Relaxed structures: I-42m Zr3GeO8(001) on Fm-3m BaSe(100)

4 cells of Zr3GeO8(001) on 5 of BaSe(100), with [100] along [01-3]; the film is strained by +4.3% and +4.3% in the plane and −2.4% along its normal. The learned potential PET-MAD placed the film on the substrate, for up to three pairs of terminations. DFT then relaxed up to 6 Å on each side of the interface, with the rest of the substrate held and the rest of the film rigid, and the same atoms of each slab alone.

The interface (30 Ba, 16 Ge, 128 O, 30 Se and 48 Zr atoms), relaxed in r2SCAN+rVV10:
252
Lattice="4.6734 9.3468 0 -9.3468 4.6734 0 0 0 53.76" pbc="T T F"
Se 0.002 0.005 7.459
Ba -2.334 2.34 7.482
Se -4.672 4.679 7.459
Se 0.002 4.679 7.459
Ba -7.008 7.014 7.482
Ba -2.334 7.014 7.482
Ba 2.339 7.014 7.482
Se -4.672 9.352 7.459
Se 0.002 9.352 7.459
Ba -2.334 11.687 7.482
Ba 0.003 0.005 10.711
Se -2.335 2.343 10.717
Ba -4.67 4.679 10.711
Ba 0.003 4.679 10.711
Se -7.008 7.017 10.717
Se -2.335 7.017 10.717
Se 2.338 7.017 10.717
Ba -4.67 9.352 10.711
Ba 0.003 9.352 10.711
Se -2.335 11.69 10.717
Se 0 0 14.032
Ba -2.337 2.337 14.032
Se -4.673 4.673 14.032
Se 0 4.673 14.032
Ba -7.01 7.01 14.032
Ba -2.337 7.01 14.032
Ba 2.337 7.01 14.032
Se -4.673 9.347 14.032
Se 0 9.347 14.032
Ba -2.337 11.684 14.032
Ba 0 0 17.336
Se -2.337 2.337 17.336
Ba -4.673 4.673 17.336
Ba 0 4.673 17.336
Se -7.01 7.01 17.336
Se -2.337 7.01 17.336
Se 2.337 7.01 17.336
Ba -4.673 9.347 17.336
Ba 0 9.347 17.336
Se -2.337 11.684 17.336
Ba -2.336 2.336 20.646
Se -9.307 4.711 20.597
Ba -7.031 7.035 20.555
Ba 2.305 7.007 20.573
Se -0.044 9.352 20.621
Se -4.676 4.759 20.672
Ba -2.33 7.051 20.653
Se -4.709 9.287 20.708
Ba -2.356 11.661 20.665
Se -0.02 4.675 20.769
Se 2.214 7.182 23.62
Se -2.248 2.347 23.823
Se -2.272 11.761 23.82
Ba -4.54 4.525 23.948
Ba -4.734 13.856 23.869
Ba 0.026 9.476 24.041
Ba -5.023 9.534 24.265
Ba -0.093 4.866 24.402
Se -2.54 7.396 24.695
Se -6.907 6.651 24.88
O 1.959 4.843 25.949
O -3.966 10.113 26.41
O -5.418 4.33 26.524
O -4.606 13.125 26.567
O -1.974 5.315 26.687
O 1.08 7.44 26.709
O 0.1 10.299 26.673
O -0.774 2.546 26.753
Ge -6.153 5.911 26.948
Ge -4.125 11.547 27.29
Zr -2.737 7.186 27.376
Zr -5.139 2.693 27.636
Ge -1.497 3.904 27.626
Zr 1.855 5.673 27.588
Ge 0.652 8.867 27.607
Zr -0.34 0.771 27.682
O -4.709 6.695 27.738
O -7.571 5.74 28.078
O -2.559 11.847 28.212
O -0.946 8.304 28.345
O -5.623 11.175 28.31
O -3.048 3.295 28.367
O 2.204 9.512 28.371
O -0.044 4.659 28.482
O -6.876 8.656 29.046
O -3.39 8.881 29.031
O -5.481 4.22 29.192
O -2.358 6.115 29.154
O -0.764 2.079 29.305
O 1.305 6.932 29.313
O -0.106 10.772 29.279
O -4.638 13.431 29.27
Zr -7.38 4.077 30.021
Zr -1.764 9.754 30.008
Zr -2.782 1.724 30.112
Zr 0.858 3.1 30.055
Zr -3.949 5.197 30.091
Zr -0.468 6.418 30.116
Zr 3.124 7.658 30.091
Zr -5.113 8.774 30.063
O -7.612 6.015 30.895
O -4.961 6.86 30.866
O -2.636 11.504 30.903
O -2.962 3.661 30.978
O -0.252 4.541 31.027
O -0.704 8.308 30.994
O 2.034 9.195 30.984
O -5.311 10.636 30.956
O -5.656 4.385 31.722
O -2.314 6.121 31.711
O -6.991 8.46 31.684
O -3.302 9.032 31.675
O -4.675 13.091 31.749
O -1.078 2.019 31.771
O 1.338 6.707 31.759
O 0.141 10.82 31.759
Ge -0.472 0.571 32.62
Ge -5.145 2.908 32.62
Zr -1.639 4.077 32.619
Ge 1.865 5.245 32.62
Zr -6.312 6.413 32.619
Ge -2.808 7.582 32.62
Zr 0.698 8.75 32.619
Zr -3.975 11.087 32.619
O -3.675 3.409 33.538
O 0.395 4.74 33.538
O -8.348 5.745 33.538
O -4.279 7.077 33.538
O -1.338 8.082 33.538
O 2.732 9.414 33.538
O -6.012 10.419 33.538
O -1.942 11.751 33.538
O -1.191 2.72 34.246
O -5.864 5.056 34.246
O -2.089 5.432 34.245
O 1.146 7.393 34.246
O -6.763 7.768 34.245
O -3.527 9.73 34.246
O 0.247 10.105 34.245
O -4.426 12.442 34.245
Zr -2.809 1.741 35.169
Zr 0.698 2.91 35.171
Zr -7.482 4.078 35.169
Zr -3.976 5.247 35.171
Zr -0.472 6.415 35.169
Zr 3.034 7.583 35.171
Zr -5.145 8.751 35.169
Zr -1.639 9.92 35.171
O -3.791 3.356 36.093
O 0.509 4.797 36.094
O -8.465 5.693 36.093
O -4.164 7.133 36.094
O -1.454 8.03 36.093
O 2.846 9.47 36.094
O -6.128 10.367 36.093
O -1.827 11.807 36.094
O -1.138 2.607 36.801
O -5.812 4.944 36.801
O -2.144 5.546 36.802
O 1.198 7.28 36.801
O -6.817 7.882 36.802
O -3.475 9.617 36.801
O 0.193 10.219 36.802
O -4.48 12.556 36.802
Zr -0.47 0.572 37.72
Zr -5.144 2.908 37.72
Ge -1.64 4.076 37.722
Zr 1.866 5.245 37.72
Ge -6.313 6.413 37.722
Zr -2.807 7.582 37.72
Ge 0.697 8.75 37.722
Ge -3.977 11.086 37.722
O -3.11 3.572 38.64
O -0.17 4.577 38.64
O -7.784 5.909 38.64
O -4.843 6.914 38.64
O -0.773 8.245 38.64
O 2.167 9.251 38.64
O -5.447 10.582 38.64
O -2.507 11.587 38.64
O -0.921 1.927 39.347
O -5.594 4.263 39.347
O -2.359 6.225 39.348
O 1.416 6.6 39.347
O -7.033 8.562 39.348
O -3.258 8.937 39.347
O -0.022 10.898 39.348
O -4.696 13.235 39.348
Zr -2.808 1.742 40.272
Zr 0.697 2.909 40.271
Zr -7.481 4.078 40.272
Zr -3.977 5.246 40.271
Zr -0.471 6.415 40.272
Zr 3.033 7.583 40.271
Zr -5.144 8.752 40.272
Zr -1.64 9.92 40.271
O -2.996 3.628 41.196
O -0.286 4.525 41.195
O -7.669 5.965 41.196
O -4.96 6.861 41.195
O -0.659 8.302 41.196
O 2.051 9.198 41.195
O -5.332 10.639 41.196
O -2.623 11.535 41.195
O -0.978 2.065 41.927
O -5.651 4.402 41.927
O -2.305 6.088 41.923
O 1.359 6.738 41.927
O -6.979 8.425 41.923
O -3.315 9.075 41.927
O 0.032 10.761 41.923
O -4.642 13.098 41.923
Ge -0.472 0.571 42.807
Ge -5.146 2.908 42.807
Zr -1.642 4.08 42.842
Ge 1.864 5.244 42.807
Zr -6.315 6.417 42.842
Ge -2.809 7.581 42.807
Zr 0.695 8.753 42.842
Zr -3.978 11.09 42.842
O -3.667 3.402 43.687
O 0.386 4.745 43.687
O -8.34 5.739 43.687
O -4.287 7.081 43.687
O -1.33 8.076 43.687
O 2.723 9.418 43.687
O -6.004 10.412 43.687
O -1.951 11.755 43.687
O -1.184 2.705 44.543
O -5.858 5.042 44.543
O -2.102 5.465 44.541
O 1.153 7.379 44.543
O -6.776 7.801 44.541
O -3.521 9.715 44.543
O 0.234 10.138 44.541
O -4.439 12.475 44.541
Zr -2.818 1.759 45.364
Zr 0.692 2.928 45.362
Zr -7.491 4.096 45.364
Zr -3.982 5.265 45.362
Zr -0.481 6.433 45.364
Zr 3.028 7.601 45.362
Zr -5.155 8.769 45.364
Zr -1.645 9.938 45.362
O -3.506 3.472 46.265
O 0.217 4.713 46.264
O -8.18 5.809 46.265
O -4.456 7.05 46.264
O -1.17 8.145 46.265
O 2.554 9.387 46.264
O -5.843 10.482 46.265
O -2.12 11.724 46.264

The strained slab of I-42m Zr3GeO8(001) alone (16 Ge, 128 O and 48 Zr atoms), relaxed in r2SCAN+rVV10:
192
Lattice="4.6734 9.3468 0 -9.3468 4.6734 0 0 0 33.6" pbc="T T F"
O -2.068 6.207 7.015
O -6.74 8.543 7.015
O 0.268 10.881 7.014
O -4.405 13.218 7.015
O -1.032 2.987 7.058
O -5.705 5.323 7.056
O 1.305 7.662 7.056
O -3.369 9.997 7.057
Ge -1.553 4.585 7.646
Ge -6.226 6.921 7.646
Ge 0.783 9.26 7.645
Ge -3.89 11.596 7.646
Zr -0.358 1.016 7.947
Zr -5.031 3.352 7.947
Zr 1.98 5.688 7.947
Zr -2.694 8.026 7.947
O -3.111 4.165 8.539
O -7.784 6.503 8.538
O -0.775 8.84 8.537
O -5.448 11.176 8.538
O -0.051 5.114 8.581
O -4.725 7.451 8.584
O 2.284 9.79 8.582
O -2.389 12.125 8.583
O -0.794 2.22 9.598
O -5.468 4.558 9.598
O -2.238 6.627 9.579
O 1.543 6.894 9.597
O -6.912 8.965 9.578
O -3.131 9.23 9.598
O 0.097 11.302 9.579
O -4.576 13.638 9.579
Zr -2.632 1.781 10.432
Zr 0.963 3.071 10.36
Zr -7.306 4.117 10.432
Zr -3.711 5.407 10.36
Zr -0.295 6.454 10.432
Zr 3.299 7.744 10.36
Zr -4.969 8.791 10.433
Zr -1.374 10.081 10.36
O -2.929 3.717 11.267
O -0.245 4.562 11.258
O -7.603 6.054 11.267
O -4.919 6.899 11.259
O -0.592 8.39 11.266
O 2.091 9.235 11.258
O -5.266 10.727 11.266
O -2.582 11.572 11.259
O -1.072 2.036 12.103
O -5.745 4.372 12.103
O -2.306 6.12 12.061
O 1.265 6.709 12.103
O -6.98 8.457 12.061
O -3.409 9.046 12.103
O 0.03 10.793 12.061
O -4.643 13.13 12.061
Ge -0.472 0.582 12.955
Ge -5.146 2.918 12.955
Zr -1.639 4.087 12.954
Ge 1.864 5.255 12.955
Zr -6.313 6.424 12.954
Ge -2.809 7.592 12.955
Zr 0.697 8.76 12.954
Zr -3.976 11.097 12.954
O -3.676 3.419 13.873
O 0.394 4.751 13.873
O -8.349 5.756 13.873
O -4.279 7.087 13.873
O -1.339 8.092 13.873
O 2.731 9.424 13.873
O -6.013 10.429 13.873
O -1.943 11.761 13.873
O -1.191 2.73 14.581
O -5.865 5.067 14.581
O -2.09 5.442 14.58
O 1.145 7.403 14.581
O -6.763 7.779 14.58
O -3.528 9.74 14.581
O 0.247 10.115 14.58
O -4.427 12.452 14.58
Zr -2.809 1.751 15.504
Zr 0.697 2.92 15.506
Zr -7.483 4.088 15.504
Zr -3.977 5.257 15.506
Zr -0.473 6.425 15.504
Zr 3.034 7.593 15.506
Zr -5.146 8.761 15.504
Zr -1.64 9.93 15.506
O -3.792 3.367 16.428
O 0.509 4.807 16.429
O -8.465 5.703 16.428
O -4.165 7.144 16.429
O -1.455 8.04 16.428
O 2.845 9.48 16.429
O -6.129 10.377 16.428
O -1.828 11.817 16.429
O -1.139 2.617 17.137
O -5.813 4.954 17.137
O -2.144 5.556 17.137
O 1.198 7.291 17.137
O -6.818 7.892 17.137
O -3.476 9.627 17.137
O 0.192 10.229 17.137
O -4.481 12.566 17.137
Zr -0.471 0.582 18.055
Zr -5.144 2.919 18.055
Ge -1.641 4.087 18.057
Zr 1.866 5.255 18.055
Ge -6.314 6.423 18.057
Zr -2.808 7.592 18.055
Ge 0.696 8.76 18.057
Ge -3.977 11.097 18.057
O -3.111 3.582 18.975
O -0.171 4.587 18.975
O -7.784 5.919 18.975
O -4.844 6.924 18.975
O -0.774 8.256 18.975
O 2.166 9.261 18.975
O -5.448 10.592 18.975
O -2.507 11.597 18.975
O -0.921 1.937 19.682
O -5.595 4.274 19.682
O -2.36 6.235 19.683
O 1.415 6.61 19.682
O -7.033 8.572 19.683
O -3.258 8.947 19.682
O -0.023 10.908 19.683
O -4.697 13.245 19.683
Zr -2.808 1.752 20.607
Zr 0.696 2.92 20.606
Zr -7.482 4.088 20.607
Zr -3.978 5.256 20.606
Zr -0.471 6.425 20.607
Zr 3.033 7.593 20.606
Zr -5.145 8.762 20.607
Zr -1.641 9.93 20.606
O -2.996 3.639 21.531
O -0.287 4.535 21.53
O -7.67 5.975 21.531
O -4.96 6.872 21.53
O -0.66 8.312 21.531
O 2.05 9.208 21.53
O -5.333 10.649 21.531
O -2.624 11.545 21.53
O -0.979 2.075 22.262
O -5.652 4.412 22.262
O -2.306 6.098 22.258
O 1.358 6.748 22.262
O -6.979 8.435 22.258
O -3.315 9.085 22.262
O 0.031 10.772 22.258
O -4.643 13.108 22.258
Ge -0.473 0.581 23.142
Ge -5.147 2.918 23.142
Ge 1.864 5.255 23.142
Ge -2.81 7.591 23.142
Zr -1.643 4.09 23.177
Zr -6.316 6.427 23.177
Zr 0.694 8.764 23.177
Zr -3.979 11.1 23.177
O -3.668 3.412 24.022
O 0.385 4.755 24.022
O -8.341 5.749 24.022
O -4.288 7.092 24.022
O -1.331 8.086 24.022
O 2.722 9.428 24.022
O -6.004 10.423 24.022
O -1.952 11.765 24.022
O -1.185 2.715 24.878
O -5.858 5.052 24.878
O -2.103 5.475 24.876
O 1.152 7.389 24.878
O -6.777 7.812 24.876
O -3.522 9.726 24.878
O 0.234 10.148 24.876
O -4.44 12.485 24.876
Zr -2.819 1.769 25.699
Zr 0.691 2.938 25.697
Zr -7.492 4.106 25.699
Zr -3.982 5.275 25.697
Zr -0.482 6.443 25.699
Zr 3.028 7.612 25.697
Zr -5.155 8.78 25.699
Zr -1.646 9.948 25.697
O -3.507 3.482 26.6
O 0.216 4.724 26.599
O -8.181 5.819 26.6
O -4.457 7.06 26.599
O -1.17 8.156 26.6
O 2.553 9.397 26.599
O -5.844 10.492 26.6
O -2.12 11.734 26.599

The interface (30 Ba, 16 Ge, 128 O, 30 Se and 48 Zr atoms), relaxed in r2SCAN+rVV10:
252
Lattice="4.6734 9.3468 0 -9.3468 4.6734 0 0 0 51.84" pbc="T T F"
Se 0.002 0.005 6.592
Ba -2.334 2.34 6.614
Se -4.672 4.679 6.592
Se 0.002 4.679 6.592
Ba -7.008 7.014 6.614
Ba -2.334 7.014 6.614
Ba 2.339 7.014 6.614
Se -4.672 9.352 6.592
Se 0.002 9.352 6.592
Ba -2.334 11.687 6.614
Ba 0.003 0.005 9.844
Se -2.335 2.343 9.85
Ba -4.67 4.679 9.844
Ba 0.003 4.679 9.844
Se -7.008 7.017 9.85
Se -2.335 7.017 9.85
Se 2.338 7.017 9.85
Ba -4.67 9.352 9.844
Ba 0.003 9.352 9.844
Se -2.335 11.69 9.85
Se 0 0 13.165
Ba -2.337 2.337 13.165
Se -4.673 4.673 13.165
Se 0 4.673 13.165
Ba -7.01 7.01 13.165
Ba -2.337 7.01 13.165
Ba 2.337 7.01 13.165
Se -4.673 9.347 13.165
Se 0 9.347 13.165
Ba -2.337 11.684 13.165
Ba 0 0 16.469
Se -2.337 2.337 16.469
Ba -4.673 4.673 16.469
Ba 0 4.673 16.469
Se -7.01 7.01 16.469
Se -2.337 7.01 16.469
Se 2.337 7.01 16.469
Ba -4.673 9.347 16.469
Ba 0 9.347 16.469
Se -2.337 11.684 16.469
Ba -7.015 6.977 19.681
Se -4.643 9.347 19.726
Se 0.002 9.346 19.74
Ba -2.337 2.34 19.789
Se -4.672 4.63 19.772
Se 0.025 4.662 19.826
Ba -2.316 6.961 19.782
Ba 2.346 6.991 19.78
Se 4.641 9.306 19.783
Ba -2.35 11.678 19.855
Se -7 6.903 22.775
Se -2.119 6.988 23.03
Ba -4.632 9.174 22.966
Ba -0.001 9.293 22.976
Ba -0.084 0.149 23.113
Se -2.601 2.301 23.094
Ba -4.754 4.679 23.095
Ba 0.211 4.633 23.181
Se 2.475 7.028 23.219
Se -2.483 11.477 23.476
O -0.867 2.172 25.385
O -3.21 5.497 25.371
O 0.392 6.498 25.415
O -0.095 10.502 25.397
O -6.223 4.527 25.459
O -7.319 8.569 25.488
O -3.881 9.061 25.482
O -5.116 13.106 25.501
Zr 2.252 7.323 26.047
Zr -2.853 1.715 26.052
Zr -1.464 6.325 26.148
Zr -1.95 10.038 26.124
Zr -3.395 13.328 26.415
Zr 0.492 3.029 26.494
Zr -5.54 8.747 26.517
Zr -4.691 5.035 26.584
O 1.703 9.105 26.859
O -1.309 8.236 26.96
O -3.451 3.359 27.13
O -0.873 4.541 27.125
O -5.858 10.715 27.095
O -3.087 11.422 27.119
O -8.061 5.952 27.234
O -5.515 6.802 27.277
O -1.412 1.953 27.93
O -2.902 6.07 27.927
O 0.976 6.793 27.957
O -0.654 10.556 27.967
O 1.867 3.814 28.083
O -6.111 4.198 28.056
O -4.027 8.988 28.106
O -4.818 13.112 28.107
Zr 0.171 8.671 28.729
Zr -2.131 3.954 28.805
Zr -4.471 11.062 28.845
Ge -0.914 0.509 28.862
Ge 1.354 5.325 28.905
Zr -6.822 6.36 28.93
Ge -3.356 7.525 28.885
Ge -0.965 12.043 28.902
O -4.139 3.228 29.739
O -0.133 4.758 29.739
O -1.827 8.021 29.687
O 2.239 9.316 29.657
O 0.506 1.103 29.806
O 2.864 5.756 29.769
O -4.787 6.965 29.817
O -2.47 11.639 29.789
O -1.676 2.659 30.465
O -6.368 4.98 30.503
O -2.603 5.337 30.462
O 0.627 7.336 30.469
O -7.254 7.72 30.514
O -4.029 9.678 30.53
O -0.228 10.015 30.467
O -4.92 12.379 30.522
Zr -3.305 1.672 31.401
Zr 0.201 2.841 31.402
Zr -7.979 4.009 31.401
Zr -4.473 5.178 31.402
Zr -0.969 6.346 31.401
Zr 2.538 7.515 31.402
Zr -5.642 8.682 31.401
Zr -2.136 9.851 31.402
O 0.386 0.951 32.324
O -4.288 3.288 32.324
O 0.013 4.728 32.325
O 2.722 5.624 32.324
O -4.661 7.065 32.325
O -1.951 7.961 32.324
O 2.349 9.402 32.325
O -2.324 11.738 32.325
O -1.635 2.538 33.033
O -6.309 4.875 33.033
O -2.64 5.477 33.033
O 0.701 7.212 33.033
O -7.314 7.814 33.033
O -3.972 9.548 33.033
O -0.304 10.15 33.033
O -4.977 12.487 33.033
Zr -0.967 0.503 33.952
Zr -5.64 2.84 33.952
Ge -2.137 4.008 33.953
Zr 1.37 5.176 33.952
Ge -6.81 6.344 33.953
Zr -3.304 7.513 33.952
Ge 0.2 8.681 33.953
Ge -4.473 11.018 33.953
O -3.607 3.503 34.871
O -0.667 4.508 34.871
O -8.28 5.84 34.871
O -5.34 6.845 34.871
O -1.27 8.177 34.871
O 1.67 9.182 34.871
O -5.944 10.514 34.871
O -3.003 11.518 34.871
O -1.417 1.858 35.578
O 1.818 3.819 35.579
O -6.091 4.195 35.578
O -2.856 6.156 35.579
O 0.919 6.531 35.578
O 4.154 8.493 35.579
O -3.754 8.868 35.578
O -0.519 10.829 35.579
Zr -3.304 1.673 36.504
Zr 0.2 2.841 36.502
Zr -7.978 4.01 36.504
Zr -4.474 5.177 36.502
Zr -0.967 6.346 36.504
Zr 2.537 7.514 36.502
Zr -5.641 8.683 36.504
Zr -2.137 9.851 36.502
O -3.492 3.56 37.427
O -0.783 4.456 37.426
O -8.166 5.896 37.427
O -5.456 6.793 37.426
O -1.156 8.233 37.427
O 1.554 9.129 37.426
O -5.829 10.57 37.427
O -3.119 11.466 37.426
O -1.472 1.972 38.135
O -6.146 4.308 38.135
O -2.803 6.043 38.134
O 0.864 6.645 38.135
O -7.477 8.38 38.134
O -3.809 8.982 38.135
O -0.467 10.717 38.134
O -5.14 13.053 38.134
Ge -0.968 0.503 39.055
Ge -5.642 2.839 39.055
Zr -2.135 4.008 39.053
Ge 1.368 5.176 39.055
Zr -6.809 6.345 39.053
Ge -3.305 7.513 39.055
Zr 0.201 8.681 39.053
Zr -4.472 11.018 39.053
O 0.502 1.003 39.973
O -4.172 3.34 39.973
O -0.102 4.672 39.973
O 2.838 5.677 39.973
O -4.775 7.008 39.973
O -1.835 8.013 39.973
O 2.235 9.345 39.973
O -2.439 11.682 39.973
O -1.75 2.719 40.741
O -6.423 5.056 40.741
O -2.623 5.387 40.743
O 0.587 7.392 40.741
O -7.296 7.723 40.743
O -4.086 9.729 40.741
O -0.286 10.06 40.743
O -4.959 12.397 40.743
Zr -3.409 1.861 41.637
Zr 0.183 2.949 41.605
Zr -8.083 4.198 41.637
Zr -4.49 5.286 41.605
Zr -1.073 6.535 41.637
Zr 2.52 7.622 41.605
Zr -5.746 8.871 41.637
Zr -2.154 9.959 41.605
O 0.035 1.002 42.442
O -4.638 3.339 42.442
O 2.372 5.675 42.442
O -2.302 8.012 42.442
O -0.269 4.782 42.451
O -4.942 7.119 42.451
O 2.068 9.455 42.451
O -2.605 11.792 42.451
O 1.53 3.189 43.447
O -3.144 5.526 43.447
O 3.866 7.862 43.447
O -0.807 10.199 43.447
O -2.171 2.466 43.475
O -6.844 4.803 43.475
O 0.166 7.139 43.475
O -4.507 9.476 43.475
Zr 0.976 5.221 44.069
Zr -3.697 7.557 44.069
Zr 3.313 9.894 44.069
Zr -1.36 12.231 44.069
Ge -2.598 4.022 44.384
Ge -7.271 6.359 44.384
Ge -0.261 8.695 44.384
Ge -4.935 11.032 44.384
O 0.456 1.166 45.012
O -4.218 3.502 45.012
O -1.013 4.544 44.994
O 2.792 5.839 45.012
O -5.686 6.881 44.994
O -1.881 8.176 45.012
O 1.324 9.218 44.994
O -3.35 11.554 44.994

The strained slab of I-42m Zr3GeO8(001) alone (16 Ge, 128 O and 48 Zr atoms), relaxed in r2SCAN+rVV10:
192
Lattice="4.6734 9.3468 0 -9.3468 4.6734 0 0 0 33.6" pbc="T T F"
O -1.758 1.932 7.012
O 1.652 3.388 7.013
O -5.938 4.435 7.013
O -2.527 5.89 7.012
O 1.073 6.772 7.013
O -4.095 8.942 7.012
O -0.685 10.398 7.013
O -4.864 12.9 7.012
Zr -0.082 2.588 7.891
Zr -7.672 3.953 7.892
Zr -4.204 5.234 7.89
Zr -0.662 6.29 7.892
Zr 2.806 7.57 7.89
Zr -5.96 8.543 7.891
Zr -2.419 9.598 7.891
Zr 1.05 10.879 7.891
O -3.521 3.479 8.706
O -0.765 4.343 8.706
O -8.178 5.768 8.706
O -5.454 6.729 8.707
O -1.167 8.105 8.706
O 1.556 9.065 8.707
O -5.857 10.489 8.706
O -3.102 11.353 8.706
O -1.356 1.919 9.611
O -6.252 4.182 9.612
O -2.925 5.902 9.608
O 0.759 6.519 9.611
O 4.085 8.239 9.608
O -7.378 8.312 9.61
O -3.693 8.929 9.611
O -0.368 10.649 9.61
Zr -2.143 3.917 10.415
Zr -6.817 6.254 10.415
Zr 0.194 8.59 10.415
Zr -4.48 10.927 10.415
Ge 1.364 5.079 10.483
Ge -3.309 7.415 10.482
Ge 3.701 9.752 10.482
Ge -0.972 12.089 10.483
O -4.167 3.282 11.346
O -0.112 4.532 11.344
O -8.811 5.534 11.344
O -4.813 6.954 11.346
O -1.801 7.87 11.344
O 2.197 9.291 11.347
O -6.503 10.292 11.346
O -2.449 11.542 11.345
O -1.71 2.573 12.079
O -6.359 4.917 12.079
O -2.578 5.268 12.083
O 0.651 7.254 12.079
O -7.275 7.597 12.084
O -4.046 9.583 12.079
O -0.265 9.933 12.084
O -4.915 12.278 12.083
Zr 0.186 2.776 12.991
Zr -4.487 5.112 12.991
Zr -0.983 6.28 12.99
Zr 2.523 7.449 12.991
Zr -5.657 8.617 12.99
Zr -2.151 9.786 12.991
Zr 1.353 10.954 12.99
Zr -3.32 13.29 12.99
O 0.371 0.885 13.914
O -4.303 3.222 13.914
O -0.002 4.663 13.914
O 2.707 5.559 13.914
O -4.676 6.999 13.914
O -1.966 7.896 13.914
O 2.335 9.336 13.914
O -2.339 11.673 13.914
O -1.65 2.473 14.622
O -6.323 4.81 14.622
O -2.655 5.412 14.623
O 0.687 7.146 14.622
O -7.329 7.748 14.623
O -3.987 9.483 14.622
O -0.319 10.085 14.623
O -4.992 12.422 14.623
Ge -2.151 3.942 15.542
Zr 1.355 5.111 15.541
Ge -6.825 6.279 15.542
Zr -3.318 7.448 15.541
Ge 0.185 8.616 15.542
Zr 3.692 9.784 15.541
Ge -4.488 10.952 15.542
Zr -0.982 12.121 15.541
O -3.622 3.438 16.46
O -0.681 4.443 16.461
O -8.295 5.775 16.46
O -5.355 6.78 16.461
O -1.285 8.111 16.46
O 1.655 9.116 16.461
O -5.958 10.448 16.46
O -3.018 11.453 16.461
O -1.432 1.792 17.168
O 1.803 3.754 17.169
O -6.106 4.129 17.168
O -2.871 6.091 17.169
O 0.904 6.466 17.168
O 4.14 8.427 17.169
O -3.769 8.803 17.168
O -0.534 10.764 17.169
Zr 0.185 2.775 18.092
Zr -4.488 5.112 18.092
Zr -0.982 6.281 18.093
Zr 2.522 7.449 18.092
Zr -5.656 8.617 18.093
Zr -2.152 9.786 18.092
Zr 1.354 10.954 18.093
Zr -3.319 13.291 18.093
O -3.507 3.494 19.016
O -0.798 4.391 19.015
O -8.181 5.831 19.016
O -5.471 6.727 19.015
O -1.171 8.168 19.016
O 1.539 9.064 19.015
O -5.844 10.504 19.016
O -3.134 11.401 19.015
O -1.487 1.906 19.724
O -6.16 4.243 19.724
O -2.818 5.978 19.724
O 0.85 6.58 19.724
O -7.492 8.315 19.724
O -3.824 8.917 19.724
O -0.482 10.651 19.724
O -5.155 12.988 19.724
Zr -2.15 3.943 20.643
Ge 1.354 5.111 20.644
Zr -6.824 6.279 20.643
Ge -3.32 7.447 20.644
Zr 0.187 8.616 20.643
Ge 3.69 9.784 20.644
Zr -4.487 10.953 20.643
Ge -0.983 12.121 20.644
O -4.187 3.275 21.562
O -0.117 4.606 21.562
O -8.86 5.611 21.562
O -4.79 6.943 21.562
O -1.85 7.948 21.562
O 2.22 9.28 21.562
O -6.523 10.285 21.562
O -2.453 11.616 21.562
O -1.764 2.654 22.33
O -6.438 4.99 22.33
O -2.638 5.321 22.332
O 0.572 7.327 22.33
O -7.311 7.658 22.332
O -4.101 9.664 22.33
O -0.301 9.995 22.332
O -4.974 12.331 22.332
Zr -3.424 1.796 23.227
Zr 0.168 2.884 23.194
Zr -8.098 4.132 23.227
Zr -4.505 5.22 23.194
Zr -1.087 6.469 23.227
Zr 2.505 7.557 23.194
Zr -5.761 8.806 23.227
Zr -2.169 9.894 23.194
O 0.02 0.936 24.032
O -4.653 3.273 24.032
O -0.283 4.717 24.041
O 2.357 5.61 24.032
O -4.957 7.053 24.041
O -2.317 7.947 24.032
O 2.053 9.39 24.041
O -2.62 11.727 24.041
O 1.515 3.123 25.036
O -3.159 5.46 25.036
O 3.852 7.797 25.036
O -0.822 10.133 25.036
O -2.185 2.401 25.064
O -6.859 4.737 25.064
O 0.151 7.074 25.064
O -4.522 9.411 25.064
Zr 0.961 5.155 25.659
Zr -3.712 7.492 25.659
Zr 3.298 9.829 25.659
Zr -1.375 12.165 25.659
Ge -2.613 3.957 25.973
Ge -7.286 6.293 25.973
Ge -0.276 8.63 25.973
Ge -4.949 10.967 25.973
O 0.441 1.1 26.601
O -4.233 3.437 26.601
O -1.028 4.479 26.583
O 2.777 5.774 26.601
O -5.701 6.815 26.583
O -1.896 8.11 26.601
O 1.309 9.152 26.583
O -3.364 11.489 26.583
